Relaxed structures: amorphous SiO2/HfO2 with an oxide layer of 75% Cs and 25% Mo

Each slab has the added oxide between SiO2 below and HfO2 above. Learned potentials melted, quenched and relaxed it. DFT then relaxed only its middle, for up to 12 steps.

A slab (Cs6Hf24Mo2O105Si24), relaxed in r2SCAN:
161
Lattice="10.5 0 0 0 10.5 0 0 0 31" pbc="T T F"
O 3.003 5.303 5.403
O 2.218 7.992 5.437
O 0.328 6.162 5.636
O 0.389 10.054 5.673
Si 1.937 6.441 5.941
O 3.007 0.001 5.966
O 3.948 2.685 5.957
O 8.006 0.011 6.094
Si 4.059 4.326 6.249
O 5.602 4.932 6.183
O 9.13 8.247 6.162
Si 1.809 9.397 6.199
O 8.254 5.712 6.401
Si 9.542 6.713 6.514
Si 9.46 9.825 6.457
Si 3.913 1.186 6.676
O 5.473 0.71 6.832
Si 6.841 5.403 7.181
Si 6.946 0.243 7.338
O 2.064 6.485 7.566
O 3.537 4.511 7.73
O 1.465 8.93 7.761
O 9.767 10.467 7.947
O 6.519 6.773 8.004
O 10.076 6.903 8.041
O 3.166 1.264 8.121
O 7.048 4.171 8.236
O 6.835 9.361 8.208
O 7.665 1.368 8.289
Si 1.074 7.456 8.402
Si 9.141 1.09 8.963
Si 6.793 7.977 9.063
O 10.055 2.446 9.199
Si 2.864 4.292 9.215
O 1.243 4.358 9.191
Si 3.107 1.283 9.716
Si 7.501 4.218 9.782
O 3.336 2.89 9.993
O 9.055 4.603 10.005
O 1.137 7.513 9.978
O 4.214 0.147 10.149
Si 10.495 3.733 10.107
O 3.436 5.504 10.149
O 8.11 7.801 10.051
O 5.72 8.367 10.196
O 8.908 0.386 10.389
O 1.731 0.765 10.446
O 7.042 2.834 10.534
O 6.557 5.371 10.46
Si 4.611 9.271 10.921
O 3.494 8.103 10.989
Si 3.472 6.533 11.383
O 0.423 3.521 11.591
Si 0.957 7.622 11.571
Si 8.407 7.829 11.658
O 9.917 7.26 11.947
Si 1.429 0.231 11.965
Si 8.906 0.383 11.982
Si 6.317 5.604 12.037
Si 6.653 2.558 12.084
O 1.277 9.119 12.071
O 2.027 6.527 12.192
O 4.769 6.083 12.295
O 8.382 9.349 12.332
O 5.22 1.871 12.397
O 4.968 9.75 12.427
O 10.432 0.688 12.517
O 7.376 6.796 12.452
O 7.862 1.521 12.616
O 6.608 4.112 12.731
O 2.753 0.702 12.816
Si 4.41 0.608 13.192
Cs 2.671 3.696 13.444
Cs 9.514 4.698 13.803
O 4.674 0.676 14.728
O 0.552 6.512 15.52
Cs 7.404 0.371 15.616
O 7.217 5.159 15.732
O 3.147 5.382 15.89
O 0.797 3.839 16.006
O 7.092 7.951 16.226
Mo 1.562 5.561 16.582
Cs 4.03 8.71 16.76
Mo 7.187 6.371 16.953
Cs 0.072 9.116 17.063
Cs 4.755 3.009 17.323
Hf 0.477 2.733 17.682
O 1.714 1.278 17.753
O 9.285 1.661 17.769
O 1.861 6.929 17.831
O 5.719 6.064 17.98
O 8.69 6.248 17.951
O 1.269 4.629 18.34
O 3.12 9.666 19.349
O 7.222 2.305 19.618
O 3.444 2.176 19.693
O 0.206 2.578 19.731
O 0.024 7.757 19.673
O 7.028 7.813 19.721
Hf 2.054 0.749 19.771
Hf 8.999 1.373 19.811
Hf 1.604 6.303 19.807
O 0.108 10.469 19.783
O 3.612 7.009 19.918
Hf 8.791 6.635 20.03
Hf 5.512 6.329 20.07
O 5.069 4.448 20.496
O 10.231 5.346 20.536
O 7.397 5.296 20.609
O 2.143 4.701 21.018
O 8.437 10.266 20.973
Hf 3.528 8.798 21.143
Hf 6.901 3.394 21.188
O 5.209 9.92 21.178
Hf 3.611 3.261 21.27
Hf 0.133 9.042 21.265
Hf 0.357 3.668 21.386
Hf 6.913 9.051 21.361
O 1.919 10.047 21.543
O 8.902 2.599 21.641
O 1.688 7.519 21.64
O 1.813 2.237 21.804
O 5.392 7.412 21.787
O 8.85 7.706 21.762
O 5.346 2.315 21.875
O 0.075 3.486 23.432
O 3.577 3.484 23.434
O 7.074 3.484 23.431
O 0.083 8.732 23.415
O 3.577 8.731 23.418
O 7.08 8.735 23.417
O 0.08 0.958 23.619
O 3.578 0.957 23.622
O 7.077 0.958 23.626
O 0.079 6.204 23.615
O 3.58 6.202 23.617
O 7.078 6.205 23.61
Hf 1.828 2.073 23.914
Hf 5.327 2.074 23.918
Hf 8.829 2.074 23.915
Hf 1.83 7.319 23.898
Hf 5.329 7.321 23.897
Hf 8.829 7.322 23.896
Hf 0.077 4.738 25.014
Hf 3.579 4.737 25.016
Hf 7.078 4.74 25.011
Hf 0.08 9.981 25.003
Hf 3.578 9.98 25.006
Hf 7.079 9.982 25.007
O 1.828 0.626 25.435
O 5.325 0.629 25.441
O 8.831 0.63 25.436
O 1.824 3.439 25.388
O 5.33 3.442 25.391
O 8.826 3.444 25.387
O 1.829 5.882 25.431
O 5.33 5.886 25.432
O 8.825 5.888 25.43
O 1.828 8.683 25.374
O 5.332 8.689 25.369
O 8.831 8.69 25.369

A slab (Cs6Hf24Mo2O105Si24), relaxed in r2SCAN:
161
Lattice="10.5 0 0 0 10.5 0 0 0 30" pbc="T T F"
O 5.545 3.432 5.05
O 0.218 3.483 5.045
O 7.656 1.917 5.119
O 2.867 2.865 5.083
O 0.972 0.906 5.182
O 0.403 8.743 5.239
O 8.999 10.304 5.238
O 10.279 6.094 5.356
O 8.203 4.44 5.454
Si 1.363 2.436 5.572
Si 7.058 3.302 5.667
Si 9.795 4.607 5.806
O 2.228 7.192 5.768
Si 0.024 10.211 5.76
Si 4.264 2.882 5.929
Si 7.805 0.562 5.983
Si 0.621 7.326 5.979
O 6.435 10.212 5.979
O 4.045 9.175 6.229
O 4.459 1.349 6.458
Si 3.308 7.849 6.777
Si 5.028 10.358 6.762
O 4.31 6.599 7.067
O 1.403 2.57 7.193
O 6.815 3.069 7.237
O 4.238 3.925 7.187
O 10.083 4.404 7.417
O 0.079 10.281 7.397
O 8.265 0.832 7.528
O 2.075 5.135 7.598
O 0.199 7.421 7.563
Si 3.682 5.298 7.82
Si 1.043 3.939 7.993
O 2.537 8.238 8.166
O 5.268 10.115 8.341
Si 9.358 0.05 8.45
Si 6.469 3.214 8.767
Si 1.14 7.762 8.844
O 8.645 9.142 8.862
O 6.509 4.792 9.119
O 5.079 2.526 9.249
O 3.928 5.603 9.397
O 1.207 3.584 9.535
O 9.826 0.896 9.748
O 7.607 2.511 9.681
O 1.258 6.49 9.853
O 7.798 6.845 9.924
O 0.634 8.915 9.885
Si 5.185 9.653 9.884
O 4.441 8.226 10.018
Si 7.969 8.442 10.15
Si 6.979 5.555 10.466
Si 4.325 6.695 10.549
O 6.657 9.327 10.497
O 4.516 0.391 10.719
Si 4.651 2.031 10.739
O 3.26 2.785 11.113
Si 1.725 3.365 11.057
O 5.695 6.176 11.227
Si 10.059 1.208 11.336
Si 7.499 2.789 11.274
O 7.701 4.429 11.431
O 8.946 8.513 11.427
Si 0.035 8.817 11.409
Si 1.629 6.362 11.454
O 0.716 2.267 11.652
O 5.952 2.395 11.71
O 3.182 6.726 11.672
O 1.456 4.788 11.81
O 8.654 1.854 11.94
O 0.064 10.318 12.033
O 0.745 7.555 12.169
O 2.244 0.428 14.06
Cs 5.324 10.306 14.156
O 3.138 3.116 14.274
O 2.136 5.93 14.515
O 4.927 5.379 14.649
Cs 9.69 5.321 15.015
Mo 3.345 4.778 15.051
Cs 9.802 9.421 15.118
Mo 2.27 1.585 15.339
O 0.806 2.699 15.453
O 3.85 1.507 16.245
O 6.723 10.261 16.409
Cs 6.282 3.183 16.676
O 1.585 0.623 16.802
O 3.263 4.608 16.805
O 9.036 7.332 16.831
Cs 5.952 7.374 16.943
O 9.312 0.803 17.02
Cs 2.097 7.73 17.236
Hf 10.449 2.313 17.397
O 9.104 3.779 17.361
Hf 7.724 0.03 17.989
Hf 3.145 0.99 18.297
O 1.832 2.742 18.406
O 4.107 9.741 18.547
Hf 9.123 7.514 18.726
O 5.113 5.269 18.809
O 0.008 8.994 18.765
O 7.606 8.817 18.924
O 4.415 2.361 18.984
O 10.296 5.714 19.007
O 6.931 1.409 19.119
Hf 3.384 4.247 19.195
O 9.871 2.358 19.316
O 2.463 5.979 19.331
Hf 8.902 4.245 19.385
O 7.764 6.054 19.46
O 2.032 0.595 19.954
O 7.221 3.777 20.418
Hf 5.837 2.231 20.525
Hf 6.081 5.62 20.483
O 2.475 8.442 20.513
Hf 4.256 9.155 20.453
Hf 0.901 2.229 20.59
Hf 0.996 5.744 20.622
Hf 0.725 9.361 20.565
O 2.104 3.895 20.762
O 5.104 7.42 20.942
O 4.751 4.021 21.026
O 10.307 7.505 21.026
O 4.823 0.51 21.093
O 10.106 4.131 21.073
O 10.251 0.544 21.155
O 0.879 2.257 22.727
O 6.128 2.256 22.725
O 0.88 5.758 22.728
O 6.13 5.759 22.727
O 0.88 9.257 22.727
O 6.13 9.257 22.728
O 3.601 2.255 22.922
O 8.852 2.255 22.921
O 3.601 5.753 22.922
O 8.852 5.754 22.923
O 3.602 9.253 22.923
O 8.851 9.254 22.923
Hf 4.715 0.504 23.21
Hf 9.965 0.504 23.209
Hf 4.715 4.004 23.21
Hf 9.967 4.004 23.211
Hf 4.716 7.504 23.212
Hf 9.966 7.505 23.211
Hf 2.129 2.253 24.311
Hf 7.379 2.253 24.311
Hf 2.129 5.752 24.313
Hf 7.38 5.752 24.312
Hf 2.13 9.251 24.312
Hf 7.379 9.252 24.311
O 0.834 0.506 24.684
O 3.275 0.502 24.733
O 6.083 0.508 24.683
O 8.525 0.502 24.733
O 0.833 4.006 24.685
O 3.275 4.003 24.736
O 6.084 4.007 24.683
O 8.525 4.003 24.735
O 0.833 7.508 24.687
O 3.274 7.5 24.735
O 6.083 7.507 24.686
O 8.524 7.502 24.735

A slab (Cs6Hf24Mo2O105Si24), relaxed in r2SCAN:
161
Lattice="10.5 0 0 0 10.5 0 0 0 30" pbc="T T F"
O 1.528 5.65 5.036
O 10.086 7.745 5.135
O 2.357 2.89 5.237
O 7.409 8.107 5.223
O 4.692 8.739 5.177
O 2.846 0.21 5.285
O 0.362 1.265 5.311
O 3.949 4.829 5.661
Si 0.961 7.053 5.717
O 2.122 8.178 5.656
O 8.904 10.155 5.705
Si 1.901 1.433 5.799
Si 2.369 4.428 5.791
O 8.444 2.309 5.936
O 6.804 4.389 5.949
Si 8.849 8.543 5.856
Si 3.306 9.261 5.883
Si 5.981 8.136 5.987
Si 9.491 1.085 6.157
Si 5.364 5.053 6.431
O 5.612 6.641 6.47
Si 8.04 3.655 6.76
O 9.398 4.539 7.012
O 1.598 4.3 7.246
O 0.579 6.617 7.234
O 6.166 9.104 7.295
O 1.927 1.31 7.432
O 8.875 8.168 7.431
O 3.611 9.394 7.483
O 9.86 1.13 7.744
Si 0.256 5.11 7.75
O 5.057 4.369 7.861
O 7.438 3.297 8.237
Si 4.966 9.235 8.374
Si 0.757 1.27 8.548
Si 6.01 3.562 8.954
Cs 7.788 6.494 9.01
O 4.907 7.752 9.125
O 0.88 10.282 9.142
O 5.494 2.115 9.419
O 0.027 5.188 9.366
O 4.967 10.245 9.614
O 0.687 2.335 9.765
O 1.104 7.956 10.039
O 8.969 9 10.001
Si 0.09 9.222 9.998
O 6.3 4.36 10.298
Si 5.732 0.901 10.453
O 7.24 0.31 10.732
Si 4.99 7.63 10.737
Si 0.36 5.472 10.937
O 1.938 5.906 11.149
O 6.398 8.39 11.108
Si 7.75 9.308 11.07
Si 2.083 7.535 11.283
O 3.548 8.208 11.284
Si 0.343 2.455 11.357
O 4.987 6.185 11.411
O 0.304 9.74 11.531
O 0.208 4.024 11.684
O 9.969 6.62 11.721
Si 6.012 4.938 11.819
O 5.161 1.247 11.92
O 9.602 1.535 11.964
O 1.42 1.563 12.27
O 5.031 3.804 12.519
O 8.447 8.879 12.497
Si 0.214 0.464 12.61
O 7.249 5.391 12.63
O 1.476 7.853 12.786
Mo 10.098 8.126 13.047
Si 5.137 2.324 13.162
O 10.479 9.96 13.859
O 3.829 2.029 14.049
Cs 2.252 4.618 13.96
O 6.438 2.195 14.138
O 9.82 7.316 14.486
Cs 4.441 8.005 14.667
O 1.458 1.987 15.164
Cs 7.34 5.485 15.569
O 2.676 10.134 15.644
Mo 2.984 1.315 15.653
Si 6.49 1.692 15.7
O 4.278 5.108 15.744
O 5.121 0.799 16.013
O 7.584 0.548 16.073
O 6.686 2.86 16.795
O 6.508 8.232 16.948
Cs 10.185 8.619 17.133
O 3.08 2.022 17.322
Cs 10.037 2.594 17.272
O 3.047 7.253 17.305
Hf 6.296 10.098 17.376
Hf 3.881 5.476 17.512
O 2.139 4.629 18.503
O 5.505 6.215 18.493
O 8.108 4.338 18.621
O 7.843 9.631 18.649
O 1.82 9.858 18.686
Hf 6.747 2.939 18.88
O 4.789 3.834 18.873
O 4.893 9.07 18.875
O 5.803 1.028 18.956
Hf 6.779 7.741 19.038
Hf 2.818 8.167 19.044
O 8.575 6.955 19.108
Hf 2.92 2.82 19.221
O 1.104 7.218 19.538
O 1.119 2.038 19.607
O 8.247 1.808 19.709
Hf 8.383 5.371 20.278
Hf 1.558 5.52 20.327
O 3.458 6.584 20.257
Hf 8.399 0.028 20.362
Hf 1.535 0.282 20.382
O 3.448 1.333 20.449
Hf 5.036 5.346 20.413
Hf 4.875 10.426 20.391
O 6.614 6.592 20.733
O 6.679 3.986 20.807
O 10.24 4.67 20.767
O 10.22 9.85 20.77
O 3.16 4.108 20.905
O 3.154 9.338 20.896
O 6.689 9.471 20.907
O 1.453 0.126 22.531
O 4.954 0.125 22.533
O 8.456 0.128 22.532
O 1.456 5.375 22.53
O 4.955 5.375 22.528
O 8.454 5.377 22.53
O 1.458 2.849 22.726
O 4.957 2.848 22.727
O 8.456 2.85 22.726
O 1.461 8.1 22.728
O 4.957 8.098 22.728
O 8.456 8.1 22.727
Hf 3.207 3.963 23.014
Hf 6.707 3.964 23.014
Hf 10.207 3.964 23.013
Hf 3.209 9.214 23.018
Hf 6.707 9.214 23.017
Hf 10.208 9.213 23.015
Hf 1.457 1.377 24.115
Hf 4.957 1.378 24.117
Hf 8.457 1.378 24.115
Hf 1.458 6.627 24.114
Hf 4.956 6.626 24.115
Hf 8.456 6.628 24.114
O 3.205 0.085 24.487
O 6.706 0.085 24.487
O 10.207 0.081 24.487
O 3.207 2.526 24.544
O 6.707 2.526 24.541
O 10.207 2.523 24.538
O 3.209 5.335 24.484
O 6.705 5.334 24.485
O 10.206 5.332 24.485
O 3.207 7.775 24.546
O 6.706 7.775 24.543
O 10.207 7.772 24.538

A slab (Cs6Hf24Mo2O105Si24), relaxed in r2SCAN:
161
Lattice="10.5 0 0 0 10.5 0 0 0 31" pbc="T T F"
O 2.196 9.582 5.37
O 3.457 1.497 5.51
O 4.907 9.695 5.529
O 2.229 6.995 5.655
O 3.56 4.339 5.753
O 10.252 8.343 5.886
Si 3.481 10.419 5.941
Si 1.383 8.343 6.089
O 7.583 8.795 6.14
Si 3.714 2.834 6.439
Si 2.72 5.62 6.419
Si 6.082 9.27 6.605
O 9.355 0.16 6.726
O 10.402 2.577 6.65
O 1.267 4.969 6.74
Si 9.071 9.065 6.796
O 5.261 2.635 6.96
O 6.335 0.138 7.421
Si 0.986 3.529 7.414
Si 9.438 1.567 7.506
O 2.467 2.821 7.536
O 5.471 8.047 7.469
O 3.37 10.364 7.581
O 7.912 2.169 7.659
O 3.667 6.087 7.666
O 1.453 8.596 7.695
Si 6.341 1.71 7.776
O 9.073 8.654 8.385
Si 4.519 7.212 8.478
Si 2.511 9.425 8.599
O 0.241 3.894 8.787
O 10.253 1.353 8.9
O 9.43 6.233 9.126
O 3.45 8.221 9.189
O 5.866 1.689 9.321
O 5.514 6.755 9.661
Si 9.184 7.719 9.736
O 1.751 10.322 9.689
Si 9.948 4.84 9.816
O 5.928 9.446 9.796
Si 0.626 0.891 10.178
Si 5.874 0.453 10.375
O 8.729 4.069 10.551
O 7.78 7.806 10.585
Si 6.16 8.004 10.558
O 10.431 7.987 10.777
O 0.591 5.141 10.928
O 1.428 2.039 11.044
O 10.066 0.267 11.226
O 7.183 0.595 11.298
O 4.548 0.705 11.261
Cs 4.208 4.51 11.287
O 5.25 8.09 11.882
O 2.428 8.284 11.881
Si 8.102 4.215 12.094
O 6.802 5.059 12.218
Si 0.852 7.978 12.153
Si 0.426 5.063 12.541
Si 1.658 2.249 12.668
O 7.901 2.701 12.708
Si 10.081 0.108 12.845
Si 7.368 1.206 12.779
Si 3.85 8.237 12.795
Si 4.375 0.742 12.881
O 1.422 3.832 13.024
O 9.413 4.736 12.972
O 0.788 6.574 12.995
O 3.194 1.868 13.102
O 0.2 9.135 13.135
O 8.576 0.309 13.447
O 0.593 1.267 13.42
O 3.925 9.794 13.395
O 5.869 1.145 13.485
O 3.795 7.136 13.889
Cs 5.885 5.616 14.998
Cs 2.038 8.86 15.817
O 9.921 6.965 16.173
O 7.271 7.897 16.364
O 3.761 0.756 16.548
O 2.763 3.426 16.821
Cs 10.412 4.043 17.037
O 9.335 9.739 17.042
Cs 6.631 0.536 17.112
Mo 8.854 7.981 17.081
O 1.338 1.309 17.694
Mo 3.186 1.97 17.657
O 4.874 2.535 18.29
O 1.039 8.891 18.449
O 8.915 1.673 18.485
Hf 10.455 0.226 18.553
O 8.645 7.338 18.743
Cs 5.006 7.6 18.944
O 2.974 1.72 19.66
O 6.722 1.376 20.159
O 6.84 3.895 20.215
O 3.137 9.438 20.227
O 0.111 1.449 20.282
Hf 8.487 2.45 20.278
Hf 5.059 2.676 20.323
O 10.302 3.951 20.277
Hf 1.505 8.278 20.304
O 7.011 9.135 20.326
O 10.076 9.53 20.315
O 3.361 4.004 20.432
O 2.616 6.669 20.632
Hf 1.603 2.818 20.766
Hf 8.643 8.058 20.752
O 10.499 6.98 20.987
O 5.25 6.286 21.473
O 4.848 1.241 21.704
O 8.225 6.356 21.683
Hf 6.684 10.487 21.74
Hf 10.099 5.214 21.839
Hf 3.501 5.41 21.827
O 8.55 1.186 21.86
Hf 6.721 5.044 21.898
Hf 3.349 10.433 21.879
Hf 10.358 0.221 21.96
O 1.709 1.383 22.161
O 5.069 3.85 22.35
O 8.554 3.903 22.337
O 1.488 4.267 22.3
O 1.451 9.24 22.264
O 8.598 9.219 22.408
O 5.029 9.323 22.395
O 3.281 5.157 24.012
O 6.784 5.158 24.011
O 10.282 5.158 24.01
O 3.279 10.405 23.992
O 6.781 10.406 23.994
O 10.282 10.406 23.992
O 3.287 2.632 24.201
O 6.785 2.634 24.202
O 10.284 2.635 24.201
O 3.284 7.88 24.195
O 6.783 7.879 24.194
O 10.283 7.88 24.193
Hf 1.535 3.749 24.497
Hf 5.035 3.748 24.498
Hf 8.534 3.75 24.497
Hf 1.533 8.997 24.477
Hf 5.034 8.997 24.477
Hf 8.534 8.995 24.477
Hf 3.284 1.158 25.58
Hf 6.785 1.16 25.581
Hf 10.284 1.16 25.58
Hf 3.283 6.417 25.591
Hf 6.783 6.416 25.591
Hf 10.283 6.416 25.59
O 1.535 10.371 25.945
O 5.032 10.371 25.944
O 8.536 10.369 25.945
O 1.535 2.31 26.017
O 5.036 2.309 26.019
O 8.534 2.309 26.019
O 1.531 5.124 25.966
O 5.033 5.125 25.965
O 8.532 5.124 25.966
O 1.532 7.566 26.01
O 5.033 7.567 26.012
O 8.533 7.565 26.012

A slab (Cs6Hf24Mo2O105Si24), relaxed in r2SCAN:
161
Lattice="10.5 0 0 0 10.5 0 0 0 31" pbc="T T F"
O 2.996 5.014 5.279
O 5.246 6.572 5.619
O 5.366 3.873 5.68
Si 4.455 5.193 5.982
O 0.257 4.085 6.243
O 7.318 8.254 6.214
Si 1.819 4.564 6.346
O 7.016 1.911 6.418
O 10.146 8.079 6.568
Si 5.887 7.631 6.704
O 3.101 0.407 6.8
Si 5.922 2.995 6.94
O 2.465 3.141 6.867
O 1.563 6.036 7.01
O 4.772 8.794 6.957
Si 8.675 8.676 7.052
O 8.685 10.321 7.101
Si 0.922 7.451 7.449
O 2.119 8.527 7.386
Si 8.118 1.306 7.452
Si 3.167 1.871 7.548
Si 3.418 9.474 7.533
O 9.255 2.443 7.563
O 4.248 5.209 7.639
O 4.739 2.2 7.696
Si 10.026 3.853 7.696
O 6.521 4.073 8.031
O 9.201 5.213 8.097
O 6.17 6.789 8.078
Si 5.619 5.339 8.55
O 8.483 7.932 8.477
O 7.323 1.287 8.867
O 0.644 3.569 8.85
O 0.328 7.123 8.942
O 2.486 1.594 9.003
Si 9.276 6.598 8.996
O 3.622 9.763 9.136
Si 2.873 0.373 10.01
O 5.417 5.375 10.14
O 9.239 2.425 10.244
Si 7.87 1.585 10.345
Si 0.145 3.2 10.415
O 8.717 6.386 10.467
O 1.516 10.296 10.73
O 8.149 0.13 10.971
O 3.901 0.715 11.233
O 6.79 2.389 11.232
O 10.488 4.51 11.334
O 1.061 2.208 11.356
Si 5.637 5.797 11.684
O 6.744 6.94 11.948
Si 8.383 6.99 11.932
Si 1.008 0.706 11.993
O 8.828 8.498 12.247
O 4.241 6.44 12.271
Si 8.642 10.084 12.401
O 5.979 4.489 12.542
Si 6.984 3.208 12.629
O 3.624 8.926 12.62
Si 3.694 0.061 12.714
O 10.118 0.258 12.662
O 8.524 3.558 12.797
Si 9.827 4.563 12.887
O 9.101 6.043 12.997
O 2.197 0.604 13.138
Si 4.301 7.674 13.329
O 7.553 10.467 13.521
Cs 2.977 3.735 13.636
O 4.862 0.428 13.711
O 6.466 2.372 13.888
O 0.338 4.204 14.006
Si 6.366 0.801 14.318
O 5.083 7.553 14.62
O 2.379 8.008 15.758
O 6.359 0.539 15.85
Cs 0.775 1.083 15.998
O 10.134 7.824 16.269
O 8.643 1.676 16.438
Cs 7.326 7.775 16.5
Mo 1.193 7.915 17.041
Cs 9.81 4.497 17.128
Cs 3.96 4.705 17.341
Cs 4.027 10.372 17.366
Mo 7.439 1.295 17.615
O 6.265 2.622 17.813
O 1.84 2.79 17.885
O 1.333 9.467 17.95
O 1.47 6.394 17.953
O 7.079 10.044 18.095
O 8.275 1.64 19.174
O 2.866 0.828 19.742
Hf 1.638 2.73 19.783
O 2.76 4.615 19.812
O 7.965 4.592 19.78
O 5.456 7.911 19.832
O 7.943 7.852 19.811
O 2.727 8.001 19.849
O 0.32 0.995 19.873
O 0.246 4.48 19.854
O 5.466 4.574 19.879
O 0.209 7.981 19.906
O 5.725 0.97 19.981
Hf 6.698 2.895 20.143
Hf 6.691 9.554 20.114
Hf 1.532 6.247 20.183
Hf 1.542 9.74 20.178
Hf 6.81 6.223 20.368
O 8.287 9.924 21.244
Hf 4.141 0.976 21.352
Hf 9.528 1.103 21.387
O 3.034 2.706 21.423
Hf 4.055 4.493 21.394
Hf 9.42 4.463 21.359
Hf 4.068 7.988 21.398
Hf 9.376 8.009 21.35
O 8.206 2.697 21.49
O 8.243 6.231 21.74
O 2.953 6.258 21.688
O 2.979 9.747 21.676
O 0.24 2.771 21.841
O 5.52 2.812 21.815
O 0.242 6.234 21.813
O 5.518 9.659 21.814
O 0.251 9.756 21.835
O 5.487 6.257 21.881
O 4.344 1.012 23.513
O 9.595 1.012 23.503
O 4.345 4.49 23.512
O 9.596 4.489 23.504
O 4.358 8 23.508
O 9.609 8 23.499
O 1.625 1.002 23.709
O 6.873 1.002 23.708
O 1.625 4.495 23.71
O 6.874 4.496 23.708
O 1.636 7.999 23.7
O 6.884 8 23.696
Hf 0.509 2.748 23.992
Hf 5.757 2.749 23.999
Hf 0.521 6.247 23.986
Hf 5.769 6.248 23.99
Hf 0.521 9.749 23.984
Hf 5.769 9.75 23.992
Hf 3.099 1 25.1
Hf 8.352 1.001 25.091
Hf 3.1 4.495 25.099
Hf 8.352 4.495 25.092
Hf 3.107 7.997 25.093
Hf 8.358 7.998 25.084
O 1.951 2.748 25.522
O 7.204 2.75 25.521
O 9.646 2.75 25.472
O 4.395 2.751 25.481
O 4.403 6.248 25.463
O 9.653 6.247 25.454
O 1.962 6.252 25.517
O 7.213 6.253 25.512
O 1.961 9.745 25.515
O 7.215 9.747 25.514
O 4.403 9.751 25.464
O 9.654 9.752 25.453

A slab (Cs6Hf24Mo2O105Si24), relaxed in r2SCAN:
161
Lattice="10.5 0 0 0 10.5 0 0 0 31" pbc="T T F"
O 10.183 8.895 5.354
O 0.717 1.18 5.577
O 9.416 6.224 5.625
O 10.373 3.712 5.702
O 7.665 4.291 5.974
Si 0.645 10.102 6.049
O 4.187 0.811 6.071
O 5.076 3.48 6.117
Si 9.2 7.764 6.12
O 7.568 8.087 6.173
O 2.205 9.547 6.204
O 2.51 2.918 6.253
Si 9.216 4.729 6.278
Si 0.905 2.618 6.379
O 4.89 8.663 6.527
Si 3.995 2.358 6.645
Si 6.223 4.49 6.722
O 5.842 6.102 6.684
Si 3.746 9.859 6.745
Si 6.169 7.696 6.982
O 10.27 10.38 7.382
O 9.73 7.758 7.654
O 9.373 4.705 7.908
O 0.59 2.769 7.999
O 6.368 3.982 8.25
O 4.166 2.169 8.266
Si 9.988 9.17 8.396
O 3.679 10.112 8.365
O 6.127 0.39 8.547
O 6.428 7.874 8.606
Si 10.389 3.931 8.921
Si 4.596 0.791 9.028
O 0.977 9.071 9.016
O 8.571 9.499 9.073
O 0.869 5.106 9.431
O 3.704 7.862 9.378
Si 7.401 0.073 9.57
Si 5.253 7.423 9.743
O 8.065 1.521 9.751
Si 5.912 4.288 9.796
O 5.442 5.831 9.89
Si 2.262 8.471 9.97
O 9.74 3.303 10.258
O 4.677 3.462 10.48
O 4.627 0.807 10.568
O 7.212 3.903 10.694
Si 8.335 2.717 10.801
O 1.741 7.175 10.779
Si 1.199 5.596 10.965
O 2.521 9.759 11.033
O 6.94 10.107 11.065
O 5.537 8.031 11.214
O 2.356 4.452 11.324
Si 3.56 0.369 11.668
Si 3.565 3.458 11.665
O 2.994 1.877 12.024
O 0.09 5.647 12.067
Si 5.974 9.309 12.119
O 8.401 2.154 12.296
Cs 10.069 8.683 12.271
O 4.59 10.084 12.666
O 4.201 4.054 13.011
O 6.807 8.899 13.41
Cs 7.99 5.685 13.621
Si 8.143 1.841 13.92
Cs 0.989 3.482 13.972
O 8.49 0.252 14.164
O 6.533 1.972 14.23
O 4.868 6.436 14.2
Mo 4.364 4.882 14.699
Si 7.837 9.315 14.687
O 8.999 2.828 14.781
O 8.976 8.232 14.8
O 4.254 2.717 15.346
O 6.09 4.385 15.371
Si 5.842 2.746 15.495
O 2.9 5.181 15.538
Cs 4.049 10.246 15.848
O 6.904 9.503 16.015
O 6.502 2.235 16.892
O 7.138 6.979 17.042
Cs 10.234 6.736 17.175
Cs 9.657 1.433 17.283
Mo 6.957 8.503 17.76
O 5.248 9.073 18.142
O 8.547 9.307 18.142
Si 6.605 3.267 18.183
O 5.326 4.239 18.223
O 8.127 3.845 18.259
O 6.412 2.498 19.628
O 7.07 7.885 19.644
O 10.413 2.923 19.918
O 3.21 0.174 19.998
O 10.317 0.162 20.029
O 3.157 2.927 19.966
O 3.187 5.424 20.035
O 10.34 5.433 19.968
O 3.133 8.191 19.953
O 10.382 8.163 19.968
O 6.765 10.408 20.129
Hf 4.873 4.158 20.22
Hf 8.687 4.194 20.198
Hf 4.859 9.428 20.189
O 6.809 5.145 20.26
Hf 8.61 9.359 20.31
Hf 1.541 4.102 20.454
Hf 1.512 9.356 20.481
Hf 6.703 1.46 21.454
Hf 3.276 1.571 21.518
Hf 10.251 1.556 21.501
O 8.425 2.654 21.486
Hf 6.811 6.706 21.489
Hf 3.291 6.806 21.5
Hf 10.288 6.798 21.534
O 5.114 7.927 21.511
O 5.031 2.697 21.715
O 8.516 7.932 21.742
O 4.95 0.164 21.931
O 1.506 2.698 21.888
O 1.529 7.954 21.906
O 1.519 0.188 21.999
O 8.564 0.182 21.957
O 1.505 5.431 21.993
O 8.64 5.424 21.961
O 4.956 5.463 21.955
O 3.27 1.333 23.64
O 6.769 1.33 23.641
O 10.275 1.335 23.642
O 3.268 6.582 23.639
O 6.772 6.579 23.637
O 10.28 6.584 23.64
O 3.266 4.055 23.837
O 6.769 4.052 23.834
O 10.27 4.055 23.834
O 3.271 9.305 23.84
O 6.77 9.302 23.834
O 10.272 9.305 23.839
Hf 1.519 5.172 24.123
Hf 5.017 5.167 24.119
Hf 8.518 5.167 24.121
Hf 1.521 10.42 24.127
Hf 5.019 10.418 24.125
Hf 8.519 10.417 24.126
Hf 3.266 2.582 25.226
Hf 6.766 2.581 25.225
Hf 10.269 2.584 25.226
Hf 3.27 7.831 25.226
Hf 6.77 7.829 25.224
Hf 10.273 7.833 25.228
O 1.519 1.29 25.599
O 5.018 1.285 25.599
O 8.515 1.286 25.597
O 5.018 3.727 25.647
O 8.518 3.728 25.648
O 1.52 6.538 25.599
O 5.021 6.534 25.593
O 8.52 6.535 25.593
O 1.515 3.732 25.652
O 1.522 8.981 25.656
O 5.021 8.975 25.651
O 8.518 8.977 25.651
